Relaxed structures from a DFT study of interstitial H in Si2N2O (Cmc21)

They can include metastable forms and reference structures, such as a clean host or a free molecule. Learned potentials proposed many of the starting structures, and made any amorphous part.

A periodic cell (1 H, 64 N, 32 O and 64 Si atoms, net moment 1 μB), relaxed in HSE06:
161
Lattice="4.4423 8.2515 -9.7118 -4.4423 -8.2515 -9.7118 -13.327 -2.7505 0" pbc="T T T"
N -1.948 -0.68 -18.666
Si -11.749 -3.567 -16.993
Si -10.45 -0.823 -16.996
Si -7.307 -0.825 -16.997
Si -1.578 -0.817 -16.993
O -8.879 -1.142 -16.762
O -13.327 -3.828 -16.739
N -11.36 -2.067 -16.236
N -6.39 -2.07 -16.24
N -2.485 -2.072 -16.238
N -6.935 0.681 -16.239
N -1.967 0.683 -16.235
Si -10.459 -4.674 -14.568
Si -7.312 -4.674 -14.569
Si -11.753 -1.921 -14.569
Si -6.012 -1.924 -14.569
Si -2.866 -1.924 -14.567
Si -10.456 0.829 -14.568
Si -7.311 0.827 -14.568
Si -1.574 0.83 -14.569
O -8.886 -4.357 -14.333
O -4.439 -1.608 -14.331
O -8.883 1.145 -14.327
O 0 1.147 -14.339
N -10.837 -6.18 -13.81
N -11.378 -3.429 -13.812
N -6.392 -3.43 -13.812
N -2.488 -3.43 -13.809
N -10.834 -0.678 -13.812
N -6.933 -0.681 -13.814
N -1.948 -0.678 -13.811
N -6.39 2.07 -13.812
N -2.49 2.074 -13.81
Si -10.458 -6.328 -12.14
Si -7.313 -6.33 -12.141
Si -11.754 -3.578 -12.141
Si -6.014 -3.58 -12.141
Si -2.869 -3.578 -12.139
Si -10.458 -0.828 -12.142
Si -7.31 -0.83 -12.143
Si -1.571 -0.827 -12.14
Si -6.011 1.922 -12.142
Si -2.867 1.925 -12.139
Si -1.574 4.675 -12.14
Si 1.57 4.674 -12.142
O -8.885 -6.647 -11.902
O -13.326 -3.896 -11.901
O -4.441 -3.896 -11.902
O -8.884 -1.141 -11.904
O -4.439 1.608 -11.902
O -0.002 4.358 -11.903
N -15.277 -7.573 -11.383
N -11.378 -7.571 -11.384
N -10.834 -4.821 -11.384
N -6.935 -4.823 -11.384
N -11.375 -2.072 -11.384
N -6.393 -2.074 -11.384
N -2.492 -2.071 -11.383
N -10.845 0.675 -11.387
N -6.922 0.674 -11.387
N -1.947 0.681 -11.384
N -6.393 3.427 -11.383
N -2.493 3.432 -11.382
N 1.951 6.179 -11.383
Si -16.197 -10.174 -9.711
Si -14.899 -7.424 -9.712
Si -11.754 -7.423 -9.713
Si -6.015 -7.424 -9.712
Si -10.457 -4.673 -9.713
Si -7.312 -4.674 -9.713
Si -11.754 -1.924 -9.713
Si -6.014 -1.926 -9.713
Si -2.869 -1.923 -9.713
Si -10.46 0.823 -9.719
Si -7.307 0.822 -9.72
Si -1.572 0.828 -9.712
Si -6.017 3.576 -9.711
Si -2.871 3.579 -9.712
Si -1.57 6.329 -9.712
Si 1.576 6.326 -9.712
O -13.327 -7.108 -9.473
O -4.443 -7.104 -9.475
O -8.885 -4.355 -9.474
O -4.442 -1.606 -9.475
O -8.883 1.13 -9.517
O 0.001 1.145 -9.473
O -4.444 3.893 -9.472
O 0.003 6.641 -9.472
N -15.276 -8.931 -8.955
N -11.372 -8.928 -8.956
N -10.837 -6.178 -8.956
N -6.937 -6.181 -8.956
N -11.378 -3.43 -8.955
N -6.391 -3.432 -8.956
N -2.492 -3.429 -8.956
N -10.835 -0.681 -8.955
N -6.933 -0.682 -8.955
N -1.95 -0.678 -8.956
N -6.395 2.068 -8.956
N -2.49 2.073 -8.956
N -6.937 4.821 -8.954
N -1.952 4.823 -8.955
N 1.955 4.819 -8.955
Si -10.462 -6.326 -7.285
Si -7.319 -6.325 -7.285
Si -11.756 -3.579 -7.285
Si -6.014 -3.58 -7.285
Si -2.869 -3.577 -7.284
Si -10.46 -0.83 -7.283
Si -7.308 -0.83 -7.284
Si -1.574 -0.826 -7.285
Si -6.015 1.923 -7.284
Si -2.868 1.926 -7.285
H -8.884 2.091 -7.27
Si -1.572 4.676 -7.285
Si 1.575 4.673 -7.284
O 0.001 4.363 -7.05
O -8.89 -6.641 -7.048
O -13.329 -3.895 -7.046
O -4.441 -3.898 -7.046
O -8.884 -1.131 -7.045
O -4.44 1.615 -7.048
N -15.272 -7.568 -6.528
N -10.838 -4.822 -6.527
N -6.937 -4.821 -6.528
N -11.374 -2.076 -6.526
N -6.393 -2.076 -6.527
N -2.495 -2.069 -6.529
N -10.858 0.666 -6.518
N -6.909 0.666 -6.519
N -1.951 0.68 -6.528
N -6.399 3.429 -6.527
N -2.489 3.431 -6.527
Si -10.458 -4.674 -4.856
Si -7.313 -4.673 -4.856
Si -11.754 -1.925 -4.855
Si -6.015 -1.924 -4.856
Si -2.87 -1.922 -4.857
Si -10.46 0.822 -4.853
Si -7.309 0.823 -4.854
Si -1.573 0.828 -4.857
O -8.885 -4.355 -4.619
O -4.443 -1.605 -4.618
O -8.884 1.136 -4.625
O 0 1.145 -4.619
N -11.378 -3.432 -4.098
N -6.393 -3.429 -4.099
N -2.493 -3.429 -4.101
N -10.835 -0.683 -4.095
N -6.935 -0.682 -4.096
N -1.95 -0.679 -4.1
N -2.493 2.071 -4.1
Si -11.755 -3.58 -2.427
Si -10.457 -0.829 -2.425
Si -7.313 -0.828 -2.426
Si -1.573 -0.828 -2.429
O -13.327 -3.896 -2.189
O -8.885 -1.146 -2.186
N -11.377 -2.073 -1.669
N -6.391 -2.07 -1.67
N -1.951 0.678 -1.672

The perfect supercell (64 N, 32 O and 64 Si atoms), relaxed in HSE06:
160
Lattice="4.4423 8.2515 -9.7118 -4.4423 -8.2515 -9.7118 -13.327 -2.7505 0" pbc="T T T"
N -1.95 -0.679 -18.667
Si -11.754 -3.578 -16.995
Si -10.457 -0.827 -16.995
Si -7.312 -0.827 -16.995
Si -1.573 -0.827 -16.995
O -13.327 -3.895 -16.757
O -8.885 -1.145 -16.757
N -11.377 -2.071 -16.239
N -6.392 -2.071 -16.239
N -2.492 -2.071 -16.239
N -6.935 0.679 -16.239
N -1.95 0.679 -16.239
Si -10.457 -4.674 -14.567
Si -7.312 -4.674 -14.567
Si -11.754 -1.923 -14.567
Si -6.015 -1.923 -14.567
Si -2.87 -1.923 -14.567
Si -10.457 0.827 -14.567
Si -7.312 0.827 -14.567
Si -1.573 0.827 -14.567
O -8.885 -4.356 -14.329
O -4.442 -1.606 -14.329
O -8.885 1.145 -14.329
O 0 1.145 -14.329
N -10.835 -6.18 -13.811
N -11.377 -3.43 -13.811
N -6.392 -3.43 -13.811
N -2.492 -3.43 -13.811
N -10.835 -0.679 -13.811
N -6.935 -0.679 -13.811
N -1.95 -0.679 -13.811
N -6.392 2.071 -13.811
N -2.492 2.071 -13.811
Si -10.457 -6.328 -12.139
Si -7.312 -6.328 -12.139
Si -11.754 -3.578 -12.139
Si -6.015 -3.578 -12.139
Si -2.87 -3.578 -12.139
Si -10.457 -0.827 -12.139
Si -7.312 -0.827 -12.139
Si -1.573 -0.827 -12.139
Si -6.015 1.923 -12.139
Si -2.87 1.923 -12.139
Si -1.573 4.674 -12.139
Si 1.573 4.674 -12.139
O -8.885 -6.646 -11.901
O -13.327 -3.895 -11.901
O -4.442 -3.895 -11.901
O -8.885 -1.145 -11.901
O -4.442 1.606 -11.901
O 0 4.356 -11.901
N -15.277 -7.572 -11.383
N -11.377 -7.572 -11.383
N -10.835 -4.822 -11.383
N -6.935 -4.822 -11.383
N -11.377 -2.071 -11.383
N -6.392 -2.071 -11.383
N -2.492 -2.071 -11.383
N -10.835 0.679 -11.383
N -6.935 0.679 -11.383
N -1.95 0.679 -11.383
N -6.392 3.43 -11.383
N -2.492 3.43 -11.383
N 1.95 6.18 -11.383
Si -16.197 -10.175 -9.712
Si -14.9 -7.424 -9.712
Si -11.754 -7.424 -9.712
Si -6.015 -7.424 -9.712
Si -10.457 -4.674 -9.712
Si -7.312 -4.674 -9.712
Si -11.754 -1.923 -9.712
Si -6.015 -1.923 -9.712
Si -2.87 -1.923 -9.712
Si -10.457 0.827 -9.712
Si -7.312 0.827 -9.712
Si -1.573 0.827 -9.712
Si -6.015 3.578 -9.712
Si -2.87 3.578 -9.712
Si -1.573 6.328 -9.712
Si 1.573 6.328 -9.712
O -13.327 -7.107 -9.473
O -4.442 -7.107 -9.473
O -8.885 -4.356 -9.473
O -4.442 -1.606 -9.473
O -8.885 1.145 -9.473
O 0 1.145 -9.473
O -4.442 3.895 -9.473
O 0 6.646 -9.473
N -15.277 -8.931 -8.955
N -11.377 -8.931 -8.955
N -10.835 -6.18 -8.955
N -6.935 -6.18 -8.955
N -11.377 -3.43 -8.955
N -6.392 -3.43 -8.955
N -2.492 -3.43 -8.955
N -10.835 -0.679 -8.955
N -6.935 -0.679 -8.955
N -1.95 -0.679 -8.955
N -6.392 2.071 -8.955
N -2.492 2.071 -8.955
N -6.935 4.822 -8.955
N -1.95 4.822 -8.955
N 1.95 4.822 -8.955
Si -10.457 -6.328 -7.284
Si -7.312 -6.328 -7.284
Si -11.754 -3.578 -7.284
Si -6.015 -3.578 -7.284
Si -2.87 -3.578 -7.284
Si -10.457 -0.827 -7.284
Si -7.312 -0.827 -7.284
Si -1.573 -0.827 -7.284
Si -6.015 1.923 -7.284
Si -2.87 1.923 -7.284
Si -1.573 4.674 -7.284
Si 1.573 4.674 -7.284
O -8.885 -6.646 -7.045
O -13.327 -3.895 -7.045
O -4.442 -3.895 -7.045
O -8.885 -1.145 -7.045
O -4.442 1.606 -7.045
O 0 4.356 -7.045
N -15.277 -7.572 -6.527
N -10.835 -4.822 -6.527
N -6.935 -4.822 -6.527
N -11.377 -2.071 -6.527
N -6.392 -2.071 -6.527
N -2.492 -2.071 -6.527
N -10.835 0.679 -6.527
N -6.935 0.679 -6.527
N -1.95 0.679 -6.527
N -6.392 3.43 -6.527
N -2.492 3.43 -6.527
Si -10.457 -4.674 -4.856
Si -7.312 -4.674 -4.856
Si -11.754 -1.923 -4.856
Si -6.015 -1.923 -4.856
Si -2.87 -1.923 -4.856
Si -10.457 0.827 -4.856
Si -7.312 0.827 -4.856
Si -1.573 0.827 -4.856
O -8.885 -4.356 -4.617
O -4.442 -1.606 -4.617
O -8.885 1.145 -4.617
O 0 1.145 -4.617
N -11.377 -3.43 -4.099
N -6.392 -3.43 -4.099
N -2.492 -3.43 -4.099
N -10.835 -0.679 -4.099
N -6.935 -0.679 -4.099
N -1.95 -0.679 -4.099
N -2.492 2.071 -4.099
Si -11.754 -3.578 -2.428
Si -10.457 -0.827 -2.428
Si -7.312 -0.827 -2.428
Si -1.573 -0.827 -2.428
O -13.327 -3.895 -2.189
O -8.885 -1.145 -2.189
N -11.377 -2.071 -1.671
N -6.392 -2.071 -1.671
N -1.95 0.679 -1.671

A periodic cell (1 H, 64 N, 32 O and 64 Si atoms, charge +1), relaxed in HSE06:
161
Lattice="4.4423 8.2515 -9.7118 -4.4423 -8.2515 -9.7118 -13.327 -2.7505 0" pbc="T T T"
N -1.944 -0.682 -18.667
Si -11.752 -3.578 -17.002
Si -10.459 -0.825 -16.995
Si -7.317 -0.844 -16.992
Si -1.565 -0.835 -16.996
O -13.322 -3.902 -16.758
O -8.885 -1.145 -16.758
N -11.38 -2.068 -16.245
N -6.385 -2.071 -16.243
N -2.493 -2.072 -16.241
N -6.95 0.679 -16.241
N -1.937 0.677 -16.24
Si -10.453 -4.67 -14.578
Si -7.314 -4.674 -14.567
Si -11.757 -1.921 -14.574
Si -6.01 -1.927 -14.568
Si -2.868 -1.923 -14.569
Si -10.465 0.826 -14.565
Si -7.326 0.823 -14.553
Si -1.57 0.827 -14.565
O -8.885 -4.35 -14.322
O -4.441 -1.602 -14.331
O -8.891 1.148 -14.326
O 0.001 1.149 -14.324
N -10.827 -6.183 -13.82
N -11.382 -3.432 -13.82
N -6.385 -3.434 -13.814
N -2.488 -3.428 -13.811
N -10.833 -0.684 -13.812
N -6.938 -0.684 -13.815
N -1.95 -0.678 -13.812
N -6.392 2.07 -13.819
N -2.498 2.071 -13.816
Si -10.456 -6.328 -12.16
Si -11.772 -3.572 -12.158
Si -7.309 -6.33 -12.137
Si -6.001 -3.578 -12.145
Si -2.862 -3.575 -12.14
Si -10.453 -0.832 -12.141
Si -7.312 -0.833 -12.139
Si -1.58 -0.826 -12.141
Si -6.017 1.922 -12.14
Si -2.874 1.922 -12.143
Si -1.57 4.664 -12.146
Si 1.571 4.668 -12.139
O -8.89 -6.633 -11.855
O -13.333 -3.9 -11.901
O -4.432 -3.905 -11.899
O -8.883 -1.158 -11.9
O -4.446 1.601 -11.907
O 0 4.348 -11.898
N -15.25 -7.56 -11.379
N -11.374 -7.581 -11.395
N -10.846 -4.823 -11.392
N -6.923 -4.823 -11.387
N -11.372 -2.083 -11.38
N -6.384 -2.073 -11.387
N -2.495 -2.069 -11.381
N -10.836 0.671 -11.383
N -6.942 0.679 -11.389
N -1.951 0.681 -11.385
N -6.39 3.433 -11.39
N -2.497 3.429 -11.387
N 1.948 6.176 -11.383
Si -11.806 -7.494 -9.756
Si -10.427 -4.588 -9.762
Si -16.19 -10.167 -9.713
Si -14.9 -7.407 -9.705
Si -6.004 -7.431 -9.715
Si -7.277 -4.67 -9.719
Si -11.767 -1.919 -9.716
Si -6.01 -1.917 -9.716
Si -2.872 -1.917 -9.711
Si -10.46 0.822 -9.712
Si -7.317 0.829 -9.716
Si -1.581 0.827 -9.712
Si -6.014 3.581 -9.716
Si -2.873 3.575 -9.715
Si -1.562 6.309 -9.721
Si 1.576 6.325 -9.712
O -4.437 -7.091 -9.469
O -8.866 -4.356 -9.485
O -4.441 -1.598 -9.469
O -8.89 1.141 -9.47
O -0.005 1.137 -9.469
O -4.442 3.901 -9.475
O 0.001 6.668 -9.473
O -13.309 -7.039 -9.437
H -9.763 -6.695 -9.281
N -15.254 -8.923 -8.961
N -11.381 -8.941 -8.961
N -10.659 -6.264 -9.008
N -6.949 -6.19 -8.963
N -11.394 -3.454 -8.954
N -6.379 -3.429 -8.957
N -2.493 -3.423 -8.951
N -10.835 -0.692 -8.955
N -6.939 -0.681 -8.962
N -1.95 -0.678 -8.954
N -6.394 2.073 -8.962
N -2.495 2.071 -8.956
N -6.933 4.828 -8.96
N -1.944 4.816 -8.957
N 1.941 4.815 -8.957
Si -7.282 -6.328 -7.28
Si -11.768 -3.567 -7.272
Si -6.008 -3.574 -7.284
Si -2.87 -3.576 -7.279
Si -10.453 -0.826 -7.283
Si -7.312 -0.827 -7.29
Si -1.581 -0.825 -7.282
Si -6.014 1.923 -7.292
Si -2.873 1.922 -7.284
Si -1.569 4.666 -7.283
Si 1.572 4.671 -7.283
Si -10.437 -6.338 -7.191
O -8.87 -6.661 -7.058
O -13.331 -3.902 -7.046
O -4.44 -3.902 -7.041
O -8.883 -1.154 -7.047
O -4.444 1.601 -7.047
O 0.001 4.352 -7.04
N -15.274 -7.571 -6.527
N -10.843 -4.824 -6.533
N -6.935 -4.819 -6.533
N -11.377 -2.071 -6.525
N -6.388 -2.069 -6.533
N -2.495 -2.07 -6.524
N -10.831 0.678 -6.528
N -6.938 0.681 -6.536
N -1.95 0.681 -6.526
N -6.386 3.432 -6.534
N -2.497 3.43 -6.527
Si -7.312 -4.672 -4.858
Si -11.76 -1.913 -4.851
Si -6.009 -1.925 -4.863
Si -2.87 -1.923 -4.853
Si -10.453 0.831 -4.856
Si -7.313 0.826 -4.868
Si -1.576 0.827 -4.854
Si -10.463 -4.665 -4.843
O -8.889 -4.353 -4.636
O -4.442 -1.603 -4.613
O -8.881 1.148 -4.614
O -0.004 1.156 -4.617
N -11.387 -3.426 -4.1
N -6.393 -3.43 -4.104
N -2.497 -3.432 -4.098
N -10.83 -0.676 -4.097
N -6.934 -0.681 -4.11
N -1.946 -0.681 -4.098
N -2.508 2.065 -4.097
Si -11.758 -3.574 -2.424
Si -10.453 -0.823 -2.426
Si -7.309 -0.848 -2.449
Si -1.573 -0.832 -2.428
O -13.328 -3.892 -2.181
O -8.878 -1.142 -2.179
N -11.376 -2.064 -1.673
N -6.386 -2.076 -1.678
N -1.953 0.675 -1.67

A periodic cell (1 H, 64 N, 32 O and 64 Si atoms, charge -1), relaxed in HSE06:
161
Lattice="4.4423 8.2515 -9.7118 -4.4423 -8.2515 -9.7118 -13.327 -2.7505 0" pbc="T T T"
N -2.112 -0.705 -18.625
Si -11.781 -3.532 -17.079
Si -10.443 -0.837 -16.996
Si -7.321 -0.83 -16.984
Si -1.586 -0.837 -16.999
O -13.344 -3.919 -16.771
O -8.875 -1.154 -16.681
N -11.396 -2.057 -16.242
N -6.382 -2.071 -16.239
N -2.5 -2.085 -16.228
N -6.934 0.68 -16.238
N -1.963 0.674 -16.232
Si -10.468 -4.659 -14.596
Si -7.316 -4.676 -14.558
Si -11.761 -1.923 -14.579
Si -6.013 -1.926 -14.565
Si -2.868 -1.929 -14.563
Si -10.454 0.825 -14.566
Si -7.309 0.826 -14.565
Si -1.576 0.825 -14.568
O -8.89 -4.357 -14.338
O -4.442 -1.61 -14.319
O -8.881 1.141 -14.317
O -0.006 1.145 -14.317
N -10.827 -6.17 -13.82
N -11.377 -3.424 -13.812
N -6.394 -3.431 -13.806
N -2.482 -3.431 -13.813
N -10.841 -0.68 -13.81
N -6.932 -0.681 -13.81
N -1.953 -0.679 -13.807
N -6.387 2.068 -13.813
N -2.494 2.073 -13.811
Si -10.447 -6.327 -12.148
Si -7.291 -6.33 -12.118
Si -11.75 -3.579 -12.145
Si -5.997 -3.575 -12.136
Si -2.838 -3.582 -12.137
Si -10.46 -0.829 -12.143
Si -7.311 -0.823 -12.138
Si -1.57 -0.825 -12.138
Si -6.016 1.934 -12.134
Si -2.874 1.92 -12.141
Si -1.584 4.671 -12.141
Si 1.567 4.672 -12.14
O -8.872 -6.64 -11.897
O -13.323 -3.891 -11.902
O -4.421 -3.871 -11.92
O -8.885 -1.143 -11.904
O -4.443 1.594 -11.906
O -0.008 4.356 -11.909
N -11.364 -7.575 -11.387
N -15.18 -7.537 -11.416
N -10.832 -4.825 -11.386
N -6.921 -4.816 -11.375
N -11.373 -2.076 -11.381
N -6.39 -2.068 -11.381
N -2.486 -2.065 -11.381
N -10.845 0.674 -11.383
N -6.939 0.685 -11.385
N -1.947 0.682 -11.382
N -6.391 3.434 -11.394
N -2.496 3.424 -11.383
N 1.932 6.177 -11.375
H -3.726 -5.865 -10.368
Si -16.41 -9.872 -9.804
Si -14.881 -7.424 -9.713
Si -11.754 -7.418 -9.715
Si -10.452 -4.675 -9.715
Si -7.312 -4.667 -9.708
Si -11.755 -1.931 -9.712
Si -6.013 -1.913 -9.711
Si -2.866 -1.924 -9.712
Si -10.466 0.819 -9.712
Si -1.575 0.83 -9.709
Si -7.314 0.852 -9.714
Si -2.897 3.568 -9.713
Si -6.06 3.662 -9.712
Si -1.631 6.312 -9.713
Si 1.51 6.295 -9.708
Si -6.077 -7.475 -9.644
O -13.309 -7.05 -9.475
O -8.885 -4.327 -9.487
O -4.439 -1.602 -9.475
O -8.896 1.14 -9.479
O 0 1.145 -9.474
O -4.458 3.88 -9.488
O -0.061 6.596 -9.492
O -4.563 -7.447 -9.121
N -11.411 -8.933 -8.952
N -10.807 -6.188 -8.959
N -11.386 -3.44 -8.958
N -6.394 -3.42 -8.951
N -2.482 -3.422 -8.957
N -10.83 -0.692 -8.957
N -6.927 -0.662 -8.959
N -1.952 -0.675 -8.952
N -6.42 2.112 -8.968
N -2.495 2.068 -8.951
N 1.921 4.796 -8.957
N -6.936 4.921 -9.004
N -15.2 -8.916 -8.933
N -6.973 -6.175 -8.947
N -1.988 4.812 -8.946
Si -10.456 -6.329 -7.281
Si -7.317 -6.326 -7.271
Si -11.758 -3.578 -7.284
Si -6.007 -3.572 -7.283
Si -2.856 -3.584 -7.287
Si -10.452 -0.83 -7.285
Si -7.304 -0.812 -7.288
Si -1.581 -0.824 -7.28
Si -2.885 1.925 -7.281
Si -6.035 1.963 -7.303
Si -1.583 4.668 -7.282
Si 1.564 4.667 -7.279
O -8.876 -1.141 -7.051
O -4.461 1.625 -7.058
O -8.888 -6.636 -7.014
O -13.333 -3.882 -7.042
O -4.435 -3.89 -7.048
O -0.01 4.342 -7.049
N -15.266 -7.569 -6.52
N -10.842 -4.824 -6.531
N -6.929 -4.816 -6.524
N -11.372 -2.073 -6.532
N -6.385 -2.062 -6.531
N -2.489 -2.072 -6.522
N -10.832 0.677 -6.534
N -6.932 0.695 -6.538
N -1.971 0.677 -6.518
N -2.495 3.424 -6.517
N -6.414 3.464 -6.549
Si -10.465 -4.674 -4.856
Si -7.316 -4.672 -4.856
Si -11.751 -1.924 -4.856
Si -6.012 -1.92 -4.859
Si -10.449 0.828 -4.862
Si -7.303 0.838 -4.867
Si -2.863 -1.923 -4.849
Si -1.575 0.827 -4.849
O -8.889 -4.355 -4.627
O -4.439 -1.612 -4.614
O -0.001 1.147 -4.635
O -8.876 1.151 -4.631
N -11.391 -3.438 -4.113
N -6.398 -3.426 -4.102
N -2.486 -3.429 -4.094
N -10.824 -0.678 -4.119
N -6.922 -0.668 -4.108
N -1.956 -0.674 -4.082
N -2.485 2.072 -4.082
Si -11.75 -3.566 -2.423
Si -10.457 -0.833 -2.438
Si -7.316 -0.824 -2.44
Si -1.568 -0.831 -2.406
O -13.328 -3.915 -2.198
O -8.878 -1.156 -2.222
N -11.373 -2.075 -1.712
N -6.419 -2.08 -1.676
N -1.93 0.679 -1.634

A periodic cell (1 H, 64 N, 32 O and 64 Si atoms, charge +1), relaxed in HSE06:
161
Lattice="4.4423 8.2515 -9.7118 -4.4423 -8.2515 -9.7118 -13.327 -2.7505 0" pbc="T T T"
N -1.951 -0.67 -18.67
Si -11.768 -3.553 -17.008
Si -10.457 -0.819 -17.002
Si -7.316 -0.825 -17.003
Si -1.579 -0.819 -16.999
O -13.331 -3.912 -16.76
O -8.888 -1.145 -16.762
N -11.387 -2.06 -16.244
N -6.398 -2.072 -16.247
N -2.502 -2.063 -16.243
N -6.936 0.682 -16.249
N -1.945 0.691 -16.244
Si -10.456 -4.652 -14.567
Si -7.313 -4.671 -14.57
Si -11.761 -1.91 -14.57
Si -6.021 -1.918 -14.577
Si -2.881 -1.911 -14.571
Si -10.457 0.833 -14.571
Si -7.316 0.833 -14.579
Si -1.576 0.835 -14.57
O -8.888 -4.351 -14.333
O -4.451 -1.594 -14.333
O -8.886 1.154 -14.334
O -0.004 1.155 -14.327
N -10.822 -6.174 -13.816
N -11.388 -3.425 -13.819
N -6.392 -3.427 -13.82
N -2.508 -3.422 -13.815
N -10.833 -0.674 -13.814
N -6.944 -0.676 -13.821
N -1.953 -0.674 -13.816
N -6.392 2.075 -13.823
N -2.5 2.077 -13.815
Si -7.319 -0.826 -12.153
Si -6.017 1.929 -12.155
Si -10.447 -6.318 -12.128
Si -7.308 -6.322 -12.14
Si -11.762 -3.569 -12.143
Si -6.016 -3.575 -12.149
Si -2.876 -3.573 -12.14
Si -10.458 -0.822 -12.142
Si -1.577 -0.823 -12.144
Si -2.877 1.925 -12.143
Si -1.57 4.669 -12.138
Si 1.573 4.679 -12.141
O -8.881 -6.644 -11.901
O -13.332 -3.894 -11.906
O -4.446 -3.894 -11.899
O -8.887 -1.146 -11.897
O -4.45 1.608 -11.901
O 0.001 4.351 -11.904
N -15.274 -7.567 -11.392
N -11.38 -7.566 -11.394
N -10.835 -4.812 -11.39
N -6.94 -4.812 -11.387
N -11.387 -2.062 -11.39
N -6.39 -2.064 -11.395
N -2.495 -2.067 -11.387
N -10.822 0.69 -11.384
N -6.945 0.687 -11.395
N -1.957 0.682 -11.386
N -6.396 3.437 -11.397
N -2.5 3.432 -11.384
N 1.943 6.187 -11.385
Si -16.203 -10.159 -9.721
Si -14.898 -7.418 -9.718
Si -11.756 -7.418 -9.715
Si -6.017 -7.413 -9.714
Si -10.461 -4.663 -9.715
Si -7.319 -4.664 -9.716
Si -11.772 -1.918 -9.721
Si -6.001 -1.924 -9.733
Si -2.866 -1.92 -9.716
Si -10.464 0.834 -9.712
Si -7.316 0.832 -9.735
Si -1.584 0.829 -9.715
Si -6.021 3.603 -9.736
Si -2.878 3.578 -9.713
Si -1.573 6.329 -9.711
Si 1.569 6.339 -9.715
O -13.327 -7.097 -9.482
O -4.445 -7.093 -9.474
O -8.889 -4.338 -9.475
O -4.439 -1.595 -9.476
O -0.014 1.16 -9.475
O -4.452 3.898 -9.466
O -0.003 6.648 -9.468
O -8.882 1.137 -9.43
N -15.275 -8.925 -8.963
N -11.383 -8.929 -8.965
N -10.83 -6.175 -8.964
N -6.936 -6.167 -8.958
N -11.389 -3.423 -8.962
N -6.4 -3.413 -8.955
N -2.494 -3.426 -8.96
N -10.85 -0.673 -8.962
N -6.926 -0.673 -8.967
N -1.951 -0.677 -8.956
N -6.398 2.085 -8.97
N -2.522 2.064 -8.954
N -6.944 4.832 -8.965
N -1.954 4.819 -8.96
N 1.949 4.831 -8.957
Si -10.456 -6.324 -7.291
Si -7.313 -6.318 -7.287
Si -11.763 -3.579 -7.291
Si -6.006 -3.576 -7.291
Si -2.865 -3.573 -7.288
Si -7.345 -0.908 -7.337
Si -10.496 -0.825 -7.294
Si -1.573 -0.828 -7.286
Si -2.873 1.911 -7.28
Si -5.966 1.998 -7.331
Si -1.582 4.671 -7.288
Si 1.558 4.686 -7.29
O -8.907 -1.139 -7.061
O -8.883 -6.636 -7.045
O -13.331 -3.898 -7.044
O -4.441 -3.882 -7.044
O -4.464 1.543 -7.012
O -0.009 4.346 -7.045
H -8.009 1.199 -6.856
N -7.114 0.768 -6.583
N -15.277 -7.567 -6.531
N -10.834 -4.815 -6.537
N -6.938 -4.804 -6.53
N -11.394 -2.067 -6.532
N -2.496 -2.067 -6.529
N -6.378 -2.042 -6.529
N -10.824 0.694 -6.538
N -1.953 0.678 -6.526
N -6.392 3.445 -6.536
N -2.519 3.427 -6.536
Si -10.461 -4.668 -4.865
Si -7.32 -4.67 -4.858
Si -11.765 -1.922 -4.859
Si -2.864 -1.92 -4.857
Si -10.491 0.832 -4.855
Si -1.575 0.83 -4.854
Si -6.005 -1.929 -4.847
Si -7.336 0.842 -4.766
O -8.889 -4.342 -4.622
O -4.441 -1.594 -4.621
O -8.902 1.166 -4.633
O -0.005 1.157 -4.616
N -11.385 -3.426 -4.108
N -6.396 -3.424 -4.1
N -2.496 -3.426 -4.101
N -10.837 -0.676 -4.108
N -6.93 -0.672 -4.108
N -1.951 -0.675 -4.099
N -2.499 2.075 -4.103
Si -11.763 -3.571 -2.439
Si -10.46 -0.823 -2.433
Si -7.309 -0.831 -2.418
Si -1.576 -0.822 -2.428
O -13.331 -3.893 -2.188
O -8.883 -1.143 -2.211
N -11.38 -2.066 -1.679
N -6.386 -2.07 -1.675
N -1.948 0.687 -1.673
